Relaxed structures from a DFT study of these cases:
- an O vacancy with added 2 H near the interface of amorphous Al2O3 on amorphous InGaZn4O7
- an O vacancy near the interface of amorphous Al2O3 on amorphous InGaZn4O7

They can include metastable forms and reference structures, such as a clean host or a free molecule. Learned potentials proposed many of the starting structures, and made any amorphous part.

A periodic cell (Al52Ga11H2In11O154Zn44), relaxed in r2SCAN:
274
Lattice="11 0 0 0 11 0 0 0 25.5228" pbc="T T T"
O 2.175 0.311 0.01
Al 3.618 1.341 0.067
Zn 3.568 4.387 0.059
Zn 0.551 1.315 0.223
O 5.52 3.882 0.181
O 8.56 7.742 0.182
Al 10.681 4.567 0.366
Zn 2.244 6.96 0.394
Zn 5.085 8.623 0.393
Ga 6.643 0.488 0.525
Zn 10.514 7.893 0.456
O 7.001 9.718 0.593
In 7.558 5.801 0.677
O 3.204 8.83 0.804
Zn 8.619 2.286 1.441
O 6.006 7.186 1.44
O 2.99 5.589 1.454
O 3.957 1.858 1.724
O 10.423 1.539 1.851
O 6.874 1.35 2.134
O 7.763 3.965 2.077
O 0.87 7.591 2.103
In 7.747 8.437 2.133
O 10.851 4.459 2.157
In 5.703 3.181 2.287
Zn 4.46 6.506 2.398
Zn 1.352 5.689 2.597
O 8.685 6.581 2.571
Zn 2.363 8.883 2.65
Zn 10.732 10.877 2.82
O 9.542 9.349 2.962
Ga 3.051 0.936 3.071
O 1.678 10.664 3.052
Zn 0.335 2.76 3.18
O 4.872 4.863 3.334
Zn 10.486 7.671 3.547
O 3.795 7.893 3.639
In 8.948 4.803 3.65
O 6.952 9.568 3.664
O 2.162 2.417 3.819
O 4.408 10.965 3.834
Zn 6.314 0.604 3.862
O 5.488 2.496 4.394
O 1.956 5.448 4.457
Zn 5.264 8.941 4.458
Ga 8.651 10.002 4.611
O 10.205 3.347 4.72
In 3.431 3.828 4.678
O 10.288 0.149 4.806
Zn 5.739 5.741 4.844
O 0.926 8.358 4.862
O 9.962 6.282 5.043
Zn 2.607 7.285 5.095
O 7.566 5.003 5.282
Zn 1.016 10.301 5.264
O 7.673 0.423 5.364
O 6.356 7.372 5.58
Zn 4.315 0.52 5.708
In 0.387 4.806 5.76
O 8.93 8.619 5.796
Zn 9.445 1.566 5.917
Ga 8.132 6.847 5.921
O 4.651 4.648 6.105
O 2.462 0.237 6.191
In 6.461 3.228 6.181
O 5.068 9.748 6.222
In 10.755 7.928 6.619
O 1.855 3.572 6.668
O 3.269 7.72 6.847
Zn 6.661 10.777 6.922
O 5.42 1.446 7.049
Zn 1.545 1.645 7.029
O 8.217 2.463 7.139
Zn 5.374 8.141 7.259
O 0.6 6.149 7.433
O 0.783 9.509 7.437
Zn 2.854 9.595 7.415
O 10.729 1.481 7.593
O 8.758 6.873 7.735
Zn 4.683 5.098 7.987
O 6.258 4.026 8.211
Zn 2.368 6.787 8.243
O 6.779 9.573 8.427
Zn 9.722 2.858 8.539
Ga 1.996 3.828 8.531
O 5.577 6.74 8.544
Zn 4.252 1.185 8.578
Zn 0.068 10.837 8.637
Zn 7.008 2.331 8.776
O 2.581 2.112 8.902
Zn 7.303 5.604 8.85
Zn 10.258 5.694 8.925
O 3.866 10.297 8.942
O 3.126 5.121 9.149
In 8.378 8.479 9.187
O 8.804 4.452 9.338
O 0.415 3.996 9.419
O 9.528 10.141 9.679
O 5.699 1.402 9.927
O 2.337 7.752 9.854
Zn 5.69 10.207 10.046
O 8.572 2.026 10.062
O 10.423 7.128 10.215
O 1.183 10.967 10.261
O 7.506 7.022 10.397
Zn 5.508 7.254 10.402
In 2.849 9.605 10.713
Ga 8.556 0.356 10.809
In 2.169 1.693 10.994
Ga 1.052 7.273 11.047
Ga 8.441 3.65 11.099
Zn 3.471 5.107 11.244
O 6.625 3.912 11.349
O 4.765 8.822 11.254
O 7.148 10.371 11.321
Ga 5.435 2.481 11.382
Zn 0.447 4.394 11.375
Zn 10.8 10.006 11.408
O 3.728 3.187 11.524
Zn 8.954 6.841 11.691
O 3.489 0.3 11.845
O 9.631 4.905 11.83
O 1.715 5.793 12.038
O 4.935 6.143 11.986
O 1.145 8.798 12.076
O 9.755 0.405 12.188
O 0.742 2.66 12.167
O 9.271 8.591 12.471
Zn 6.477 5.301 12.781
O 8.482 2.636 12.886
Zn 4.742 7.861 12.999
Zn 7.693 9.565 12.981
O 5.684 1.62 13.104
Ga 10.212 1.946 13.144
Al 4.187 0.538 13.42
O 8.033 6.175 13.63
Zn 10.773 8.478 13.602
Zn 9.669 5.173 13.785
O 2.976 7.612 13.919
Al 1.987 6.106 14.023
Ga 7.129 2.427 14.108
Zn 4.322 3.3 14.055
O 6.405 8.296 14.115
Zn 1.609 2.645 14.163
O 2.722 4.451 14.215
O 0.169 6.61 14.163
O 0.318 1.118 14.321
O 3.269 1.676 14.302
O 6.191 4.074 14.34
O 4.39 9.965 14.287
O 10.517 3.624 14.421
O 7.282 10.645 14.597
H 0.281 9.409 14.717
Al 7.626 7.274 14.974
Al 3.055 8.968 15.031
H 2.055 10.217 15.232
Al 5.897 9.751 15.251
Al 0.357 10.933 15.542
O 7.772 1.913 15.782
O 9.133 7.79 15.833
O 1.763 6.023 15.945
Al 8.11 0.214 16.018
O 4.339 5.711 16.005
Al 0.115 6.753 15.993
Al 10.765 3.774 16.134
Al 2.939 4.469 16.128
Al 5.89 4.778 16.07
O 9.682 10.488 16.068
O 1.5 3.245 16.247
O 4.594 3.267 16.165
O 6.83 6.38 16.24
O 5.349 0.152 16.551
O 10.101 5.415 16.587
O 3.285 8.359 16.653
O 6.457 8.913 16.717
O 7.386 4.162 17.012
O 0.391 8.262 16.998
Al 9.749 8.985 16.977
O 0.86 0.532 17.05
Al 4.837 1.785 17.088
O 9.841 2.871 17.262
Al 3.543 6.498 17.434
Al 1.612 1.974 17.513
Al 7.945 2.535 17.553
Al 8.557 5.358 17.561
O 7.713 0.057 17.769
Al 6.44 7.456 17.808
Al 1.957 8.645 17.839
O 3.283 1.517 17.922
O 3.046 4.744 17.916
Al 6.08 10.253 17.996
O 6.149 2.333 18.213
O 5.052 6.528 18.448
O 7.799 6.602 18.583
O 2.422 7.186 18.645
O 9.463 9.411 18.68
O 2.223 10.037 18.84
O 1.097 2.927 18.911
O 8.779 1.911 19.127
Al 10.2 3.066 19.115
O 9.185 4.576 19.115
O 5.953 8.813 19.076
O 5.083 0.132 19.341
Al 8.931 0.143 19.252
Al 3.327 0.35 19.258
Al 2.495 4.171 19.463
Al 5.731 3.092 19.729
O 3.927 3.102 20.098
O 6.46 4.681 20.076
O 1.14 5.275 20.086
Al 5.2 5.922 20.102
Al 9.996 8.498 20.081
Al 8.191 5.615 20.172
O 0.725 8.403 20.151
O 10.67 0.241 20.271
Al 2.024 6.948 20.351
Al 1.181 10.135 20.427
O 9.344 6.983 20.491
Al 5.031 8.641 20.584
O 7.748 10.797 20.573
O 3.574 5.579 20.653
O 2.44 0.42 20.799
Al 6.098 0.344 20.879
O 10.548 3.014 20.952
O 3.301 8.334 20.996
O 5.886 2.066 21.16
O 5.856 7.159 21.203
Al 0.582 4.344 21.444
Al 10.742 1.415 21.683
O 9.519 9.18 21.664
O 5.292 9.98 21.677
Al 4.227 2.633 21.854
O 8.372 5.537 22.047
O 2.201 3.738 22.068
O 1.828 6.629 22.158
Al 9.028 7.285 22.213
Al 8.399 10.475 22.243
O 0.949 10.058 22.371
O 9.23 1.12 22.537
Al 3.288 5.329 22.525
Al 2.345 0.309 22.595
O 3.952 1.143 22.784
O 4.713 4.078 22.824
Al 2.968 8.064 22.769
O 6.832 0.317 23.013
O 1.061 1.603 22.956
O 10.792 4.793 22.983
O 7.63 7.931 23.022
Al 5.971 7.213 23.099
O 4.208 6.823 23.176
O 10.436 7.482 23.298
O 7.552 3.368 23.413
Al 8.958 4.566 23.358
Al 10.614 9.302 23.391
Al 5.064 10.561 23.404
O 3.252 9.839 23.509
Al 7.898 1.649 23.57
Al 0.82 6.345 23.681
Al 1.644 3.25 23.798
O 8.961 9.941 23.913
Al 6.038 4.207 24.01
O 2.278 5.081 24.107
O 5.75 8.861 24.11
O 6.532 5.871 24.222
O 1.937 7.855 24.249
Al 7.699 8.88 24.572
O 3.025 2.729 24.779
Al 2.119 9.561 25.035
O 5.045 0.406 25.102
O 0.395 3.146 25.131
O 9.073 4.721 25.141
O 0.295 9.532 25.105
O 8.019 1.463 25.295
O 0.341 6.134 25.448

A periodic cell (Al52Ga11H2In11O154Zn44, charge +2), relaxed in r2SCAN:
274
Lattice="11 0 0 0 11 0 0 0 25.5228" pbc="T T T"
Al 3.61 1.364 0.013
Zn 3.522 4.371 0.049
Zn 0.552 1.348 0.2
O 5.476 3.861 0.171
O 8.565 7.754 0.192
Al 10.672 4.577 0.361
Zn 2.229 6.975 0.4
Zn 5.086 8.64 0.426
Ga 6.631 0.499 0.527
Zn 10.512 7.886 0.483
O 7.007 9.732 0.596
In 7.568 5.823 0.694
O 3.198 8.847 0.801
Zn 8.605 2.317 1.407
O 2.984 5.591 1.435
O 6.013 7.202 1.456
O 3.92 1.889 1.675
O 10.416 1.569 1.822
O 6.863 1.378 2.121
O 7.749 3.99 2.067
O 0.879 7.592 2.103
In 7.749 8.454 2.143
O 10.845 4.468 2.152
In 5.687 3.199 2.27
Zn 4.453 6.511 2.384
Zn 1.354 5.684 2.591
O 8.703 6.601 2.578
Zn 2.365 8.894 2.641
Zn 10.695 10.9 2.762
Ga 3.053 0.965 3.033
O 9.55 9.357 2.97
O 1.667 10.69 3.012
Zn 0.333 2.771 3.175
O 4.872 4.879 3.327
Zn 10.496 7.68 3.536
In 8.951 4.814 3.641
O 3.802 7.909 3.624
O 6.965 9.599 3.669
Zn 6.324 0.625 3.847
O 2.161 2.428 3.816
O 4.403 10.985 3.797
O 5.469 2.509 4.384
Zn 5.264 8.972 4.427
O 1.959 5.469 4.453
Ga 8.669 10.027 4.617
O 10.211 3.375 4.721
In 3.437 3.846 4.668
O 10.305 0.182 4.779
Zn 5.757 5.766 4.823
O 0.964 8.408 4.842
O 9.968 6.331 5.046
Zn 2.631 7.293 5.085
Zn 1.084 10.368 5.086
O 7.578 5.021 5.275
O 7.687 0.458 5.352
O 6.384 7.399 5.554
Zn 4.315 0.561 5.666
In 0.387 4.842 5.754
O 8.945 8.671 5.843
Zn 9.449 1.593 5.894
Ga 8.16 6.875 5.905
O 4.661 4.678 6.091
O 2.454 0.247 6.156
In 6.464 3.258 6.163
O 5.051 9.772 6.2
O 1.852 3.584 6.647
In 10.805 7.993 6.587
O 3.292 7.713 6.844
Zn 6.652 10.805 6.886
O 5.423 1.474 7.018
Zn 1.528 1.661 6.972
O 8.23 2.495 7.13
Zn 5.369 8.143 7.204
O 0.604 6.188 7.429
Zn 2.881 9.615 7.35
O 10.735 1.484 7.59
O 0.856 9.436 7.577
O 8.748 6.874 7.736
Zn 4.697 5.139 7.965
O 6.262 4.047 8.209
Zn 2.349 6.841 8.252
O 6.787 9.644 8.419
Zn 4.262 1.212 8.537
Zn 9.737 2.888 8.51
Ga 2.005 3.847 8.496
O 5.627 6.772 8.517
Zn 0.082 10.844 8.613
Zn 7.027 2.349 8.743
Zn 7.327 5.63 8.799
O 2.602 2.141 8.898
Zn 10.278 5.754 8.921
O 3.889 10.323 8.898
O 3.134 5.138 9.129
In 8.367 8.506 9.101
O 8.829 4.493 9.319
O 0.43 4.021 9.397
O 9.537 10.139 9.689
O 5.716 1.424 9.899
O 2.416 7.711 9.926
Zn 5.706 10.246 10.025
O 8.6 2.059 10.063
O 10.472 7.158 10.265
O 1.188 10.983 10.262
O 7.55 7.096 10.412
Zn 5.553 7.301 10.359
In 2.872 9.639 10.63
Ga 8.555 0.376 10.769
In 2.186 1.718 10.957
Ga 8.469 3.706 11.053
Ga 1.096 7.285 11.091
Zn 3.467 5.121 11.161
O 4.776 8.848 11.231
Ga 5.458 2.503 11.341
O 6.658 3.915 11.345
Zn 0.459 4.411 11.332
O 7.144 10.423 11.341
Zn 10.809 10.018 11.366
O 3.757 3.212 11.588
Zn 9.002 6.922 11.692
O 3.519 0.331 11.788
O 9.659 4.939 11.809
O 4.944 6.123 11.902
O 0.75 2.669 12.139
O 1.713 5.787 12.087
O 1.184 8.844 12.104
O 9.729 0.394 12.19
Zn 6.484 5.317 12.727
O 9.343 8.618 12.651
O 8.519 2.715 12.93
Zn 4.666 7.79 12.884
Zn 7.748 9.614 12.953
O 5.702 1.654 13.094
Ga 10.216 1.96 13.06
Al 4.21 0.585 13.356
O 8.05 6.133 13.603
Zn 10.943 8.55 13.642
Zn 9.683 5.168 13.753
Zn 4.294 3.302 13.94
O 2.982 7.553 13.923
Al 1.971 6.063 14.027
O 6.345 8.152 14.017
Ga 7.123 2.498 14.093
Zn 1.603 2.693 14.133
O 2.746 4.448 14.247
O 0.206 6.724 14.239
O 4.281 9.993 14.234
O 0.283 1.165 14.3
O 3.243 1.659 14.279
O 6.14 4.113 14.324
O 10.653 3.724 14.412
O 7.133 10.524 14.627
H 1.079 9.637 14.67
Al 2.85 9.034 14.801
Al 7.609 7.212 14.919
Al 5.805 9.474 15.075
Al 0.224 0.116 15.597
O 7.71 1.85 15.76
O 8.969 7.877 15.839
Al 8.018 0.141 15.976
Al 5.858 4.801 16.049
O 1.751 5.937 15.977
O 9.649 10.454 15.965
Al 10.802 3.832 16.138
Al 2.924 4.439 16.15
O 4.292 5.742 16.142
Al 0.183 6.725 16.057
O 4.557 3.312 16.164
O 6.779 6.398 16.223
O 1.505 3.22 16.282
O 2.986 9.142 16.474
H 4.167 10.805 16.55
O 10.079 5.456 16.595
O 5.045 0.232 16.671
O 6.057 8.885 16.705
O 7.383 4.17 16.938
O 0.336 8.268 16.978
Al 9.694 8.972 16.971
O 0.917 0.514 17.053
Al 4.757 1.96 17.227
O 9.848 2.882 17.206
Al 7.96 2.562 17.482
Al 8.535 5.368 17.55
Al 1.582 1.998 17.583
Al 3.593 6.235 17.698
O 7.597 10.915 17.688
Al 6.393 7.431 17.807
Al 1.914 8.794 17.8
O 3.239 1.574 18.031
O 3.017 4.601 18.021
Al 5.977 10.196 18.041
O 6.164 2.362 18.227
O 2.497 7.304 18.533
O 5.106 6.438 18.554
O 7.795 6.614 18.564
O 9.465 9.43 18.665
O 2.183 10.101 18.918
O 8.761 1.852 19.012
O 1.035 2.905 18.978
Al 10.164 3.049 19.109
O 9.135 4.545 19.08
O 5.957 8.766 19.104
Al 8.912 0.112 19.264
O 5.066 0.121 19.388
Al 3.307 0.386 19.362
Al 2.497 4.124 19.646
Al 5.797 3.068 19.788
O 1.114 5.343 20.03
O 6.507 4.651 20.126
O 0.723 8.42 20.108
Al 9.991 8.484 20.064
O 3.986 3.055 20.165
Al 8.2 5.609 20.178
Al 5.24 5.868 20.218
O 10.638 0.271 20.279
Al 2.004 7.005 20.306
O 9.373 6.955 20.477
Al 1.146 10.168 20.475
O 3.567 5.551 20.63
Al 5.033 8.6 20.61
O 7.739 10.776 20.564
Al 6.108 0.303 20.95
O 2.406 0.456 20.868
O 10.454 3.069 20.948
O 3.299 8.308 20.968
O 5.962 2.039 21.201
O 5.874 7.14 21.247
Al 0.484 4.439 21.4
O 9.499 9.165 21.631
Al 10.712 1.468 21.681
O 5.281 9.934 21.698
Al 4.328 2.587 21.904
O 2.111 3.805 21.959
O 8.353 5.557 22.043
O 1.808 6.652 22.125
Al 9.019 7.303 22.207
Al 8.414 10.469 22.243
O 0.925 10.062 22.392
O 9.204 1.131 22.52
Al 3.247 5.333 22.509
Al 2.324 0.326 22.651
O 3.975 1.115 22.801
O 4.7 4.084 22.815
Al 2.955 8.056 22.76
O 1.036 1.639 22.935
O 6.825 0.292 22.988
O 10.751 4.829 22.973
O 7.627 7.941 23.038
Al 5.966 7.218 23.141
O 4.194 6.814 23.159
O 10.426 7.496 23.292
O 7.523 3.379 23.408
Al 8.922 4.587 23.367
Al 10.618 9.299 23.431
Al 5.053 10.518 23.428
O 3.243 9.821 23.497
Al 7.87 1.657 23.552
Al 1.603 3.281 23.742
Al 0.804 6.358 23.673
O 8.972 9.947 23.907
Al 6.017 4.217 24.029
O 2.244 5.075 24.06
O 5.739 8.849 24.134
O 6.525 5.874 24.245
O 1.929 7.848 24.241
Al 7.708 8.89 24.584
O 3.006 2.74 24.7
Al 2.115 9.557 25.031
O 5.037 0.396 25.102
O 0.386 3.17 25.105
O 9.059 4.726 25.147
O 0.296 9.521 25.133
O 7.998 1.468 25.275
O 2.163 0.332 25.436
O 0.336 6.14 25.442

A periodic cell (Al52Ga11H2In11O154Zn44, charge +2), relaxed in r2SCAN:
274
Lattice="11 0 0 0 11 0 0 0 25.5228" pbc="T T T"
Al 3.638 1.355 0.039
Zn 3.571 4.383 0.06
Zn 0.574 1.337 0.207
O 5.526 3.893 0.172
O 8.577 7.751 0.179
Al 10.697 4.578 0.358
Zn 2.269 6.956 0.369
Zn 5.105 8.636 0.389
Ga 6.657 0.499 0.517
Zn 10.531 7.901 0.452
O 7.022 9.729 0.582
In 7.576 5.82 0.672
O 3.221 8.836 0.796
Zn 8.621 2.322 1.4
O 6.021 7.201 1.442
O 2.996 5.596 1.451
O 3.96 1.889 1.695
O 10.427 1.573 1.825
O 6.882 1.372 2.118
O 7.77 3.995 2.064
O 0.875 7.611 2.105
In 7.752 8.456 2.131
O 10.858 4.477 2.15
In 5.716 3.206 2.268
Zn 4.463 6.529 2.387
Zn 1.356 5.708 2.587
O 8.709 6.611 2.583
Zn 2.373 8.893 2.623
Zn 10.678 10.906 2.758
Ga 3.054 0.969 3.028
O 9.542 9.362 2.979
O 1.664 10.69 3.016
Zn 0.327 2.784 3.178
O 4.881 4.887 3.321
Zn 10.489 7.681 3.531
In 8.948 4.824 3.645
O 3.791 7.909 3.643
O 6.956 9.596 3.663
Zn 6.31 0.634 3.847
O 2.159 2.427 3.815
O 4.39 10.992 3.821
O 5.492 2.521 4.373
Zn 5.266 8.968 4.431
O 1.949 5.478 4.46
In 3.433 3.857 4.635
Ga 8.652 10.024 4.62
O 10.203 3.386 4.723
O 10.286 0.189 4.784
Zn 5.747 5.768 4.826
O 0.948 8.42 4.867
Zn 1.077 10.38 5.037
O 9.959 6.346 5.062
Zn 2.617 7.303 5.107
O 7.569 5.03 5.28
O 7.667 0.449 5.364
O 6.359 7.4 5.57
Zn 4.264 0.529 5.69
In 0.376 4.852 5.761
Zn 9.417 1.577 5.915
Ga 8.139 6.878 5.913
O 8.919 8.678 5.864
O 4.633 4.677 6.083
O 2.398 0.225 6.186
In 6.442 3.261 6.161
O 5.025 9.758 6.207
In 10.784 7.999 6.596
O 1.799 3.573 6.67
O 3.227 7.711 6.894
Zn 6.62 10.798 6.884
O 5.383 1.47 7.016
Zn 1.465 1.65 6.989
O 8.197 2.497 7.14
Zn 5.305 8.13 7.209
Zn 2.804 9.61 7.385
O 0.566 6.185 7.461
O 10.683 1.439 7.634
O 0.816 9.367 7.705
O 8.707 6.866 7.75
Zn 4.637 5.133 7.959
O 6.215 4.045 8.205
Zn 2.276 6.881 8.337
O 6.746 9.659 8.434
Zn 4.208 1.222 8.525
Zn 9.69 2.873 8.529
Ga 1.959 3.849 8.511
O 5.551 6.767 8.523
Zn 6.964 2.338 8.746
Zn 0.038 10.815 8.682
Zn 7.273 5.623 8.796
O 2.531 2.119 8.891
Zn 10.236 5.747 8.925
O 3.834 10.332 8.915
O 3.08 5.151 9.143
In 8.31 8.502 9.096
O 8.783 4.494 9.347
O 0.383 3.986 9.425
O 9.472 10.116 9.741
O 5.633 1.437 9.903
O 2.335 7.725 10.049
Zn 5.676 10.27 10.022
O 8.538 2.046 10.057
O 10.438 7.074 10.341
O 7.477 7.068 10.373
Zn 5.484 7.286 10.368
O 1.124 10.918 10.359
In 2.855 9.64 10.653
Ga 8.526 0.386 10.824
In 2.133 1.7 10.941
Ga 8.386 3.682 11.052
Zn 3.448 5.117 11.186
Ga 1.025 7.295 11.228
O 4.768 8.864 11.245
Zn 0.408 4.429 11.33
Ga 5.381 2.493 11.365
O 6.578 3.911 11.353
Zn 10.674 9.889 11.427
O 7.05 10.54 11.379
O 3.67 3.187 11.531
Zn 8.892 6.833 11.659
O 3.398 0.293 11.874
O 9.601 4.863 11.88
O 4.913 6.142 11.943
O 1.698 5.752 12.114
O 9.763 0.444 12.19
O 0.732 2.676 12.194
O 0.912 8.75 12.372
O 9.106 8.634 12.497
Zn 6.432 5.294 12.769
O 8.422 2.659 12.884
Zn 4.716 7.842 12.94
Zn 7.498 9.576 12.948
O 5.585 1.658 13.146
Ga 10.152 2.023 13.061
Al 4.098 0.556 13.435
H 0.841 0.387 13.454
O 8.011 6.177 13.619
Zn 10.445 8.178 13.692
Zn 9.581 5.063 13.824
O 2.991 7.566 13.889
Al 2.029 6.071 14.011
Ga 7.096 2.409 14.117
Zn 1.622 2.846 14.056
Zn 4.339 3.236 14.062
O 6.284 8.302 14.123
O 0.4 0.891 14.154
O 2.792 4.458 14.237
O 3.118 1.663 14.297
O 6.205 4.075 14.345
O 0.202 6.518 14.278
O 10.514 3.478 14.441
O 4.237 10.015 14.371
O 7.204 10.63 14.602
Al 7.555 7.3 14.937
Al 2.984 8.894 14.998
H 1.446 9.735 15.003
Al 5.804 9.772 15.298
O 9.102 7.896 15.648
Al 0.4 10.962 15.648
O 7.835 1.885 15.745
O 9.755 10.421 15.915
Al 8.133 0.177 15.959
O 4.4 5.692 16.036
O 1.891 6.005 16
O 4.599 3.222 16.139
Al 5.943 4.771 16.062
Al 0.263 6.646 16.092
O 1.513 3.262 16.231
Al 10.771 3.734 16.163
Al 3.023 4.425 16.153
O 6.896 6.366 16.249
O 5.352 0.147 16.577
O 10.112 5.392 16.571
O 3.201 8.436 16.637
O 6.447 8.901 16.713
Al 9.72 8.94 16.935
O 7.418 4.125 16.978
O 0.369 8.226 16.965
O 0.89 0.635 17.063
Al 4.859 1.777 17.12
O 9.86 2.818 17.267
Al 7.969 2.496 17.547
Al 3.553 6.446 17.453
Al 1.675 2.057 17.559
Al 8.541 5.35 17.551
O 7.782 0.036 17.709
Al 6.45 7.465 17.828
O 3.311 1.529 17.945
O 3.095 4.689 17.944
Al 1.93 8.632 17.899
Al 6.121 10.258 18.016
O 6.182 2.327 18.204
O 5.061 6.541 18.456
O 7.833 6.619 18.569
O 2.429 7.155 18.627
O 9.492 9.404 18.629
O 2.222 10.072 18.811
O 1.105 2.962 18.936
O 8.777 1.905 19.132
Al 10.203 3.061 19.136
O 9.19 4.57 19.087
O 5.991 8.816 19.081
O 5.122 0.14 19.346
Al 8.968 0.143 19.261
Al 3.361 0.346 19.273
Al 2.541 4.193 19.535
Al 5.774 3.085 19.732
O 6.489 4.684 20.047
Al 10.014 8.489 20.05
O 3.972 3.092 20.114
O 1.143 5.301 20.076
Al 5.219 5.913 20.107
O 0.75 8.422 20.061
O 10.682 0.258 20.244
Al 8.218 5.613 20.172
Al 2.039 6.947 20.351
Al 1.189 10.153 20.421
O 9.389 6.967 20.475
O 7.767 10.774 20.546
O 3.582 5.568 20.635
Al 5.052 8.631 20.582
O 2.459 0.419 20.793
Al 6.133 0.338 20.916
O 10.542 3.031 20.956
O 3.313 8.328 20.967
O 5.945 2.071 21.161
O 5.875 7.15 21.194
Al 0.571 4.375 21.437
O 9.542 9.177 21.625
Al 10.756 1.427 21.681
O 5.299 9.967 21.672
Al 4.297 2.624 21.861
O 2.191 3.772 22.04
O 8.381 5.547 22.033
O 1.839 6.647 22.147
Al 9.049 7.296 22.197
Al 8.424 10.463 22.226
O 0.959 10.06 22.343
O 9.241 1.115 22.511
Al 3.298 5.332 22.526
Al 2.366 0.315 22.588
O 3.985 1.136 22.766
O 4.733 4.088 22.813
Al 2.982 8.071 22.758
O 1.083 1.61 22.937
O 6.847 0.314 22.968
O 10.792 4.819 22.976
O 7.648 7.947 23.002
Al 5.991 7.219 23.096
O 4.224 6.83 23.155
O 10.451 7.497 23.287
O 7.563 3.376 23.4
Al 8.96 4.581 23.357
Al 10.639 9.308 23.392
Al 5.078 10.549 23.401
Al 7.909 1.654 23.543
O 3.262 9.844 23.495
Al 0.828 6.356 23.674
Al 1.658 3.264 23.776
O 8.984 9.942 23.891
Al 6.053 4.218 24.009
O 2.291 5.092 24.096
O 5.767 8.863 24.104
O 6.555 5.881 24.215
O 1.951 7.865 24.238
Al 7.721 8.886 24.563
O 3.049 2.737 24.739
Al 2.136 9.569 25.031
O 5.063 0.409 25.087
O 0.417 3.163 25.113
O 9.085 4.727 25.14
O 0.313 9.543 25.1
O 8.027 1.466 25.269
O 0.357 6.147 25.442
O 2.194 0.324 25.518
